Relaxed structures from a DFT study of a free-standing (001) film of 6 cation layers cut from anatase (I41/amd) TiO2; 2×2 cell, with 8 H2O taken up on each face per 57 Å² cell

They can include metastable forms, forms that only their symmetry keeps from distorting, and reference structures, such as a clean host or a free molecule. Many lattices were held, and may come from another functional. Learned potentials proposed many of the starting structures, and made any amorphous part.

A film (32 H, 64 O and 24 Ti atoms), relaxed in r2SCAN+rVV10:
120
Lattice="7.5494 0 0 0 7.5494 0 0 0 35" pbc="T T F"
H 3.07 5.252 6.997
H 7.187 5.973 7.236
H 1.844 5.717 7.839
O 2.828 5.588 7.864
O 0.177 5.807 8.013
O 5.549 1.987 8.545
O 2.207 1.633 8.575
H 0.044 6.63 8.653
H 2.881 0.954 8.836
H 4.919 2.682 8.815
H 5.069 1.171 8.85
H 7.471 4.454 8.935
H 1.394 1.295 8.996
H 3.193 4.403 9.012
H 3.888 6.713 9.119
H 2.864 2.83 9.203
H 6.871 2.966 9.155
H 6.943 0.883 9.318
O 3.464 3.607 9.529
O 7.455 3.662 9.532
O 4.052 0.01 9.557
O 7.547 0.172 9.576
O 0.325 5.644 11.232
H 2.365 5.644 11.204
O 3.337 5.631 11.289
O 4.086 1.894 11.359
H 6.113 1.903 11.404
Ti 3.857 0.081 11.491
O 7.086 1.92 11.464
Ti 0.064 7.435 11.52
Ti 3.801 3.687 11.613
Ti 0.029 3.861 11.61
O 1.897 0.232 11.898
O 5.615 4.062 11.929
O 5.672 7.273 11.938
O 1.841 3.509 11.962
O 3.787 0.026 13.524
O 3.754 3.733 13.547
O 7.524 3.87 13.549
O 0.018 7.491 13.522
Ti 1.918 0.023 13.895
Ti 5.682 7.534 13.904
Ti 1.862 3.763 13.956
Ti 5.64 3.804 13.958
O 1.84 1.887 14.349
O 5.691 1.894 14.304
O 1.922 5.662 14.308
O 5.612 5.67 14.362
O 1.892 0 15.899
O 5.662 0.008 15.909
O 1.87 3.776 15.91
O 5.652 3.779 15.905
Ti 1.88 1.875 16.318
Ti 5.653 1.881 16.297
Ti 1.878 5.675 16.294
Ti 5.658 5.681 16.323
O 3.769 1.893 16.712
O 7.54 1.884 16.71
O 3.766 5.665 16.708
O 7.544 5.67 16.713
O 1.881 1.883 18.293
O 5.653 1.892 18.29
O 1.878 5.669 18.29
O 5.656 5.664 18.295
Ti 3.767 1.88 18.705
Ti 7.54 1.874 18.685
Ti 3.763 5.68 18.68
Ti 7.542 5.674 18.708
O 3.759 0.007 19.093
O 7.529 -0.001 19.104
O 0.002 3.775 19.093
O 3.768 3.777 19.097
O 3.815 5.668 20.641
O 0.037 1.886 20.653
O 3.736 1.892 20.699
O 7.505 5.661 20.694
Ti 0.015 3.762 21.047
Ti 3.786 3.802 21.044
Ti 7.511 0.022 21.107
Ti 3.748 7.532 21.098
O 5.64 0.024 21.478
O 5.672 3.732 21.455
O 1.903 3.869 21.453
O 1.86 7.49 21.479
O 0.036 3.508 23.04
O 7.53 0.232 23.104
O 3.812 4.061 23.073
O 3.755 7.271 23.064
Ti 5.626 3.686 23.389
Ti 1.849 3.86 23.392
Ti 5.57 0.08 23.51
O 2.34 1.919 23.538
Ti 1.814 7.435 23.482
H 3.314 1.902 23.598
O 5.34 1.892 23.642
O 6.091 5.63 23.713
O 1.552 5.643 23.77
H 7.063 5.643 23.797
O 5.374 0.008 25.444
O 1.879 0.171 25.425
O 5.961 3.606 25.473
O 1.971 3.663 25.47
H 2.483 0.884 25.683
H 6.561 2.829 25.799
H 2.553 2.966 25.847
H 5.539 6.711 25.881
H 0.482 1.294 26.005
H 6.233 4.402 25.989
H 1.957 4.456 26.067
H 6.544 0.953 26.165
H 4.355 1.168 26.151
H 4.504 2.678 26.187
H 1.836 6.631 26.349
O 7.218 1.632 26.426
O 3.874 1.983 26.456
O 1.704 5.808 26.989
O 6.603 5.588 27.136
H 0.038 5.716 27.161
H 2.245 5.974 27.765
H 6.362 5.252 28.003

A film (32 H, 64 O and 24 Ti atoms), relaxed in r2SCAN+rVV10:
120
Lattice="7.5494 0 0 0 7.5494 0 0 0 33.7" pbc="T T F"
H 1.663 1.91 6.994
H 5.439 5.646 6.994
O 6.119 2.029 7.802
O 2.346 5.528 7.802
O 1.939 1.675 7.884
O 5.714 5.879 7.884
H 1.225 1.081 8.244
H 5.277 2.223 8.235
H 1.503 5.335 8.235
H 5 6.474 8.245
H 6.508 1.248 8.272
H 2.736 6.308 8.272
H 7.015 3.156 8.401
H 3.24 4.399 8.401
H 3.425 0.677 8.451
H 7.198 6.879 8.451
H 2.997 2.865 8.652
H 6.773 4.69 8.652
O 0.039 0.09 8.91
O 3.629 3.588 8.871
O 7.404 3.967 8.871
O 3.815 7.465 8.91
O 0.328 1.944 10.649
O 4.103 5.611 10.649
H 2.351 1.877 10.7
H 6.126 5.678 10.701
O 3.325 1.87 10.764
O 7.1 5.685 10.764
Ti 0.046 0.125 10.855
Ti 3.821 7.43 10.855
Ti 0.064 3.715 10.964
Ti 3.838 3.84 10.964
O 5.643 0.27 11.261
O 5.646 3.496 11.292
O 1.871 4.059 11.292
O 1.868 7.285 11.261
O 7.548 0.084 12.875
O 7.548 3.711 12.903
O 3.774 3.842 12.903
O 3.774 7.47 12.875
Ti 5.668 0.026 13.247
Ti 1.893 7.528 13.247
Ti 1.889 3.797 13.308
Ti 5.664 3.757 13.308
O 1.939 1.891 13.65
O 5.592 1.887 13.707
O 1.817 5.668 13.707
O 5.714 5.663 13.651
O 1.892 0.005 15.251
O 5.666 0 15.251
O 1.891 3.778 15.256
O 5.665 3.776 15.256
Ti 1.895 1.878 15.639
Ti 5.67 5.676 15.639
Ti 5.652 1.875 15.671
Ti 1.878 5.68 15.671
O 0 1.887 16.044
O 3.775 5.668 16.044
O 3.774 1.888 16.072
O 7.548 5.667 16.072
O 1.887 1.888 17.625
O 5.662 5.667 17.625
O 5.66 1.887 17.652
O 1.886 5.668 17.652
Ti 0.007 1.875 18.024
Ti 3.782 5.68 18.024
Ti 3.766 1.879 18.06
Ti 7.541 5.677 18.06
O 3.769 0.005 18.447
O 7.544 0 18.447
O 3.77 3.778 18.442
O 7.545 3.776 18.442
O 0.069 1.887 19.989
O 3.724 1.892 20.047
O 3.844 5.668 19.989
O 7.498 5.663 20.047
Ti 3.773 3.799 20.39
Ti 7.547 3.756 20.39
Ti 7.546 0.026 20.45
Ti 3.771 7.529 20.45
O 5.663 0.084 20.823
O 5.663 3.713 20.796
O 1.888 3.841 20.796
O 1.888 7.471 20.823
O 0.018 0.269 22.437
O 0.016 3.495 22.406
O 3.791 4.059 22.407
O 3.793 7.284 22.437
Ti 5.598 3.714 22.735
Ti 1.823 3.839 22.735
Ti 5.615 0.124 22.844
Ti 1.841 7.429 22.844
O 2.337 1.869 22.936
O 6.111 5.685 22.936
H 3.31 1.876 22.998
O 5.333 1.943 23.049
O 1.559 5.61 23.049
H 7.085 5.677 22.998
O 5.619 0.089 24.789
O 2.033 3.589 24.827
O 5.809 3.964 24.827
O 1.845 7.463 24.789
H 2.663 2.865 25.048
H 6.439 4.687 25.048
H 2.235 0.675 25.249
H 6.009 6.878 25.249
H 6.198 3.154 25.298
H 2.423 4.399 25.298
H 6.7 1.245 25.429
H 2.926 6.307 25.429
H 4.433 1.08 25.456
H 0.384 2.216 25.465
H 4.159 5.336 25.465
H 0.659 6.473 25.455
O 3.718 1.674 25.817
O 7.494 5.879 25.817
O 7.091 2.024 25.899
O 3.316 5.528 25.899
H 3.995 1.909 26.706
H 0.222 5.643 26.706

A film (32 H, 64 O and 24 Ti atoms), relaxed in r2SCAN+rVV10:
120
Lattice="7.5494 0 0 0 7.5494 0 0 0 33.7" pbc="T T F"
H 1.424 2.125 7.008
H 5.202 5.43 7.008
O 5.741 1.726 7.951
O 1.522 2.11 7.964
O 5.297 5.446 7.965
O 1.966 5.832 7.951
H 6.416 1.043 8.093
H 2.641 6.514 8.094
H 0.904 2.827 8.307
H 4.679 4.729 8.308
H 6.143 2.515 8.382
H 2.368 5.042 8.382
H 0.804 0.802 8.637
H 4.579 6.755 8.638
H 4.543 0.794 8.651
H 3.32 2.969 8.654
H 7.093 4.588 8.654
H 0.768 6.763 8.65
O 0.281 0.02 8.981
O 7.333 3.73 9.031
O 3.559 3.827 9.031
O 4.057 7.537 8.981
H 5.142 1.898 10.698
H 1.367 5.659 10.698
O 4.176 1.881 10.819
O 7.272 1.855 10.782
O 0.401 5.676 10.818
O 3.498 5.702 10.782
Ti 7.47 3.664 10.973
Ti 3.695 3.893 10.973
Ti 7.51 0.074 11.094
Ti 3.735 7.483 11.094
O 1.923 0.257 11.42
O 1.866 3.543 11.388
O 5.641 4.015 11.388
O 5.698 7.3 11.42
O 0.014 0.061 13.026
O 7.521 3.731 12.998
O 3.746 3.827 12.997
O 3.789 7.497 13.026
Ti 1.902 0.021 13.436
Ti 1.853 3.759 13.368
Ti 5.628 3.799 13.368
Ti 5.677 7.537 13.436
O 1.929 1.895 13.826
O 5.615 1.89 13.777
O 1.841 5.668 13.777
O 5.703 5.663 13.826
O 1.879 0.005 15.381
O 5.653 0.004 15.381
O 1.861 3.783 15.376
O 5.636 3.776 15.376
Ti 1.877 1.91 15.79
Ti 5.638 1.905 15.767
Ti 5.652 5.649 15.79
Ti 1.864 5.653 15.767
O 3.761 1.89 16.191
O 7.532 1.889 16.169
O 3.758 5.669 16.169
O 7.536 5.668 16.191
O 1.873 1.896 17.762
O 5.646 1.895 17.761
O 1.871 5.662 17.761
O 5.648 5.66 17.762
Ti 7.532 1.878 18.148
Ti 3.757 5.679 18.148
Ti 3.76 1.883 18.179
Ti 7.534 5.674 18.179
O 3.747 0.007 18.563
O 7.521 0 18.564
O 3.767 3.779 18.565
O 7.542 3.778 18.565
O 0.039 1.888 20.112
O 3.813 5.668 20.112
O 3.721 1.895 20.17
O 7.496 5.662 20.17
Ti 0.013 3.757 20.521
Ti 3.788 3.8 20.521
Ti 7.502 0.023 20.563
Ti 3.728 7.533 20.563
O 5.624 0.06 20.94
O 5.675 3.71 20.934
O 1.9 3.846 20.934
O 1.849 7.497 20.94
O 7.518 0.255 22.539
O 0.037 3.508 22.529
O 3.812 4.048 22.528
O 3.743 7.301 22.539
Ti 5.625 3.698 22.878
Ti 1.85 3.858 22.878
Ti 5.574 0.114 22.951
Ti 1.799 7.442 22.951
O 2.318 1.893 23.099
O 6.092 5.663 23.099
H 3.291 1.884 23.155
O 5.34 1.917 23.198
O 1.565 5.639 23.197
H 7.066 5.672 23.155
O 1.625 0.038 24.9
O 2.185 3.722 24.943
O 5.957 3.835 24.943
O 5.398 7.519 24.9
H 1.843 0.92 25.221
H 5.616 6.636 25.221
H 2.756 2.98 25.259
H 6.529 4.576 25.258
H 6.239 3.019 25.449
H 2.466 4.538 25.45
H 4.175 1.055 25.573
H 0.4 6.5 25.572
H 6.267 0.99 25.814
H 2.492 6.566 25.816
O 3.629 1.72 26.056
O 7.404 5.835 26.055
O 6.598 1.747 26.379
O 2.822 5.81 26.382
H 7.533 1.575 26.523
H 3.756 5.982 26.529
H 4.247 2.098 26.692
H 0.473 5.457 26.691

A film (32 H, 64 O and 24 Ti atoms), relaxed in r2SCAN+rVV10:
120
Lattice="7.5494 0 0 0 7.5494 0 0 0 33.8" pbc="T T F"
H 5.481 2.07 7.008
O 1.937 0.668 7.413
H 1.952 2.135 7.517
O 1.936 3.179 7.595
H 2.715 0.279 7.852
H 1.173 0.354 7.967
O 5.47 1.984 7.967
O 5.902 5.707 8.04
H 2.766 3.462 8.138
H 1.094 3.449 8.162
H 4.869 2.743 8.331
H 6.533 6.437 8.272
H 6.408 4.931 8.378
H 4.654 0.676 8.563
H 6.905 2.943 8.714
H 4.327 4.652 8.65
H 4.7 6.648 8.66
H 6.948 0.905 8.775
O 3.99 3.789 8.935
O 4.15 7.443 8.915
O 7.437 0.097 8.983
O 7.462 3.697 8.968
H 2.367 5.662 10.637
O 4.05 1.86 10.697
O 0.337 5.658 10.691
O 3.338 5.67 10.736
H 6.11 1.883 10.881
O 7.083 1.886 10.896
Ti 0.051 3.862 10.943
Ti 0.049 7.442 10.916
Ti 3.82 0.061 11.04
Ti 3.826 3.656 10.955
O 1.878 0.246 11.319
O 1.88 3.513 11.301
O 5.648 4.038 11.339
O 5.659 7.263 11.364
O 3.783 0.064 12.943
O 3.779 3.713 12.927
O 0.012 3.853 12.944
O 0.014 7.477 12.96
Ti 1.87 0.021 13.336
Ti 1.894 3.759 13.324
Ti 5.678 3.8 13.323
Ti 5.705 7.529 13.339
O 1.838 1.89 13.749
O 5.71 1.889 13.704
O 1.954 5.664 13.704
O 5.598 5.661 13.76
O 1.903 0.001 15.302
O 5.69 0.001 15.312
O 1.911 3.777 15.298
O 5.681 3.774 15.307
Ti 1.897 1.892 15.718
Ti 5.685 1.892 15.692
Ti 1.915 5.663 15.692
Ti 5.671 5.66 15.72
O 0.015 1.892 16.119
O 3.792 1.885 16.097
O 0.02 5.66 16.092
O 3.79 5.666 16.123
O 1.904 1.881 17.689
O 5.678 1.887 17.688
O 1.907 5.662 17.686
O 5.677 5.655 17.692
Ti 0.013 1.881 18.106
Ti 3.793 1.88 18.077
Ti 0.019 5.661 18.07
Ti 3.791 5.659 18.11
O 0.029 3.771 18.485
O 3.788 3.771 18.494
O 0.019 7.548 18.489
O 3.795 7.545 18.501
O 3.749 1.883 20.045
O 7.512 5.66 20.032
O 0.042 1.883 20.095
O 3.833 5.658 20.096
Ti 3.786 0.014 20.475
Ti 3.764 3.75 20.463
Ti 0.051 3.793 20.457
Ti 0.021 7.52 20.474
O 1.908 3.83 20.839
O 5.672 0.046 20.872
O 5.677 3.721 20.854
O 1.905 7.482 20.855
O 0.005 4.062 22.433
O 3.775 0.261 22.497
O 3.773 3.526 22.478
O 7.543 7.283 22.459
Ti 5.721 0.116 22.843
Ti 5.715 3.715 22.757
H 0.451 1.89 22.921
O 1.424 1.887 22.91
Ti 1.943 3.88 22.882
Ti 1.945 7.463 22.856
O 5.945 1.914 23.096
O 2.229 5.665 23.102
O 5.23 5.652 23.068
H 4.259 5.661 23.165
O 1.812 0.075 24.832
O 1.787 3.679 24.816
O 6.048 3.877 24.883
O 5.888 7.536 24.863
H 1.3 2.869 25.025
H 1.256 0.829 25.087
H 6.596 4.673 25.139
H 6.224 6.672 25.147
H 6.553 3.096 25.235
H 0.756 6.392 25.423
H 6.769 1.031 25.468
H 0.88 4.886 25.528
H 2.994 0.324 25.64
H 4.665 0.312 25.662
O 7.37 1.789 25.833
H 3.073 3.42 25.834
O 0.249 5.616 25.761
H 4.615 3.493 25.949
O 3.836 0.594 26.206
H 3.851 1.639 26.284
O 3.836 3.106 26.388
H 7.379 1.704 26.792

A film (32 H, 64 O and 24 Ti atoms), relaxed in r2SCAN+rVV10:
120
Lattice="7.5494 0 0 0 7.5494 0 0 0 34.6" pbc="T T F"
H 6.971 5.473 6.992
H 5.365 3.565 7.623
O 4.655 2.944 7.842
O 6.405 5.376 7.763
H 5.995 6.272 7.894
H 5.065 2.065 7.998
O 5.501 0.32 8.367
O 1.227 1.994 8.414
H 2.163 2.141 8.589
H 4.712 0.072 8.922
H 0.954 1.175 8.909
H 6.264 0.366 8.987
H 3.967 3.697 9.054
H 7.112 4.443 9.121
H 0.416 3.067 9.207
H 0.304 6.592 9.45
H 2.578 7.413 9.528
O 7.456 3.763 9.733
H 3.537 5.151 9.7
O 3.502 4.174 9.809
O 3.426 7.074 9.845
O 0.276 7.497 9.784
H 1.387 1.887 11.415
O 3.52 1.875 11.36
O 0.42 1.892 11.537
O 7.214 5.638 11.552
Ti 3.724 0.031 11.72
Ti 7.502 7.46 11.749
Ti 3.721 3.627 11.814
Ti 7.484 3.856 11.811
O 4.278 5.627 11.82
H 5.249 5.619 11.757
O 5.675 0.262 12.085
O 5.672 3.462 12.157
O 1.893 3.991 12.173
O 1.902 7.309 12.176
O 3.774 0.1 13.742
O 7.534 7.467 13.738
O 3.76 3.617 13.763
O 7.533 3.835 13.762
Ti 5.649 0.011 14.127
Ti 1.89 7.525 14.131
Ti 5.645 3.733 14.162
Ti 1.87 3.78 14.161
O 1.8 1.871 14.529
O 5.591 5.641 14.517
O 5.747 1.868 14.576
O 1.964 5.648 14.569
O 1.866 3.759 16.127
O 5.635 3.755 16.122
O 1.871 7.535 16.129
O 5.635 7.53 16.107
Ti 1.859 1.865 16.512
Ti 5.653 1.861 16.541
Ti 5.637 5.649 16.502
Ti 1.881 5.655 16.536
O 3.757 1.869 16.914
O 7.531 1.867 16.942
O 3.76 5.645 16.938
O 7.531 5.648 16.904
O 1.87 1.868 18.499
O 5.644 1.867 18.52
O 5.645 5.649 18.489
O 1.873 5.651 18.516
Ti 3.75 1.868 18.893
Ti 7.539 1.867 18.928
Ti 3.768 5.647 18.924
Ti 7.526 5.65 18.885
O 3.757 3.759 19.308
O 7.541 3.759 19.298
O 3.761 7.532 19.318
O 7.536 7.535 19.307
O 7.458 5.649 20.848
O 0.015 1.871 20.913
O 3.696 1.87 20.861
O 3.808 5.646 20.912
Ti 3.748 0.001 21.291
Ti 3.724 3.738 21.276
Ti 0.01 3.781 21.27
Ti 7.532 7.506 21.293
O 5.634 0.046 21.689
O 5.638 3.7 21.667
O 1.869 3.831 21.652
O 1.867 7.459 21.673
O 7.515 4.053 23.246
O 3.735 0.252 23.315
O 3.733 3.518 23.292
O 7.503 7.275 23.277
Ti 5.677 3.708 23.569
Ti 5.68 0.112 23.662
H 0.415 1.882 23.733
O 1.388 1.879 23.721
Ti 1.905 3.872 23.697
Ti 1.906 7.452 23.674
O 5.906 1.907 23.915
O 5.193 5.644 23.879
O 2.192 5.655 23.923
H 4.222 5.652 23.977
O 1.769 0.068 25.65
O 1.743 3.669 25.631
O 6.008 3.872 25.696
O 5.846 7.527 25.681
H 1.256 2.86 25.84
H 1.212 0.821 25.904
H 6.511 3.091 26.048
H 6.557 4.667 25.952
H 6.184 6.664 25.965
H 0.716 6.384 26.239
H 6.726 1.024 26.286
H 0.839 4.877 26.342
H 2.951 0.318 26.455
H 4.623 0.304 26.478
O 7.327 1.782 26.649
H 3.031 3.413 26.646
O 0.208 5.607 26.576
H 4.573 3.488 26.758
O 3.793 0.588 27.021
H 3.809 1.633 27.097
O 3.795 3.1 27.199
H 7.337 1.698 27.608

A film (32 H, 64 O and 24 Ti atoms), relaxed in r2SCAN+rVV10:
120
Lattice="7.5494 0 0 0 7.5494 0 0 0 34.2" pbc="T T F"
H 5.481 2.064 7.009
O 1.943 0.666 7.419
H 1.955 2.131 7.52
O 1.938 3.177 7.596
H 2.721 0.279 7.86
H 1.178 0.35 7.97
O 5.473 1.982 7.968
O 5.901 5.706 8.035
H 2.768 3.461 8.138
H 1.096 3.448 8.16
H 4.872 2.74 8.331
H 6.532 6.435 8.269
H 6.408 4.929 8.372
H 4.658 0.674 8.568
H 6.906 2.944 8.709
H 4.329 4.649 8.65
H 4.701 6.646 8.662
H 6.953 0.902 8.774
O 3.992 3.786 8.934
O 4.154 7.442 8.92
O 7.439 0.091 8.981
O 7.463 3.698 8.964
H 2.365 5.66 10.636
O 4.049 1.856 10.703
O 0.335 5.656 10.695
O 3.336 5.668 10.732
H 6.107 1.881 10.876
O 7.08 1.884 10.888
Ti 0.05 3.858 10.939
Ti 0.049 7.441 10.916
Ti 3.82 0.055 11.044
Ti 3.824 3.653 10.953
O 1.878 0.244 11.32
O 1.88 3.511 11.299
O 5.648 4.036 11.337
O 5.66 7.26 11.366
O 3.782 0.052 12.947
O 3.777 3.726 12.925
O 0.011 3.841 12.941
O 0.013 7.491 12.96
Ti 1.868 0.022 13.337
Ti 1.892 3.761 13.324
Ti 5.676 3.802 13.322
Ti 5.705 7.532 13.342
O 5.698 1.89 13.706
O 1.938 5.665 13.706
O 1.854 1.891 13.751
O 5.617 5.662 13.762
O 1.894 0.002 15.305
O 5.685 0.003 15.315
O 1.901 3.778 15.298
O 5.676 3.775 15.308
Ti 1.9 1.892 15.719
Ti 5.671 1.893 15.696
Ti 1.9 5.663 15.696
Ti 5.674 5.66 15.723
O 0.01 1.898 16.111
O 3.786 1.891 16.111
O 0.014 5.658 16.113
O 3.783 5.662 16.108
O 1.898 1.891 17.695
O 5.672 1.892 17.689
O 1.896 5.667 17.688
O 5.674 5.664 17.697
Ti 0.008 1.911 18.085
Ti 3.789 1.902 18.104
Ti 0.013 5.651 18.105
Ti 3.783 5.652 18.084
O 0 0.005 18.502
O 3.777 0.005 18.489
O 0.016 3.781 18.501
O 3.789 3.775 18.497
O 3.809 5.665 20.042
O 0.023 1.895 20.056
O 3.773 1.889 20.1
O 7.536 5.667 20.096
Ti 7.537 0.021 20.442
Ti 3.759 7.538 20.448
Ti 0.021 3.763 20.512
Ti 3.796 3.802 20.504
O 5.658 0.007 20.874
O 1.913 3.826 20.874
O 5.688 3.761 20.889
O 1.869 7.517 20.853
O 3.769 7.285 22.423
O 7.546 0.256 22.491
O 0.034 3.558 22.494
O 3.823 4.046 22.478
Ti 5.593 0.067 22.799
Ti 1.82 7.483 22.792
Ti 5.658 3.682 22.91
Ti 1.889 3.897 22.902
O 2.315 1.887 23.027
O 5.377 1.855 23.037
H 3.286 1.896 23.116
O 1.59 5.708 23.116
O 6.108 5.692 23.216
H 7.082 5.685 23.275
O 2.093 3.793 24.804
O 4.972 0.013 24.91
O 2.087 0.066 24.89
H 4.013 0.208 24.914
O 5.705 3.628 24.874
H 5.537 2.709 25.118
H 2.006 4.662 25.219
H 1.885 0.877 25.442
H 5.018 6.718 25.423
H 1.935 6.851 25.518
H 1.938 2.789 25.845
H 4.921 4.648 25.841
H 6.941 4.022 26.145
O 1.705 2.056 26.54
O 4.639 5.361 26.492
O 1.893 5.869 26.766
H 2.773 5.482 26.924
O 7.387 4.127 27.015
H 1.172 5.22 26.959
H 2.451 1.992 27.144
H 0.327 3.289 27.106
H 5.3 5.283 27.191
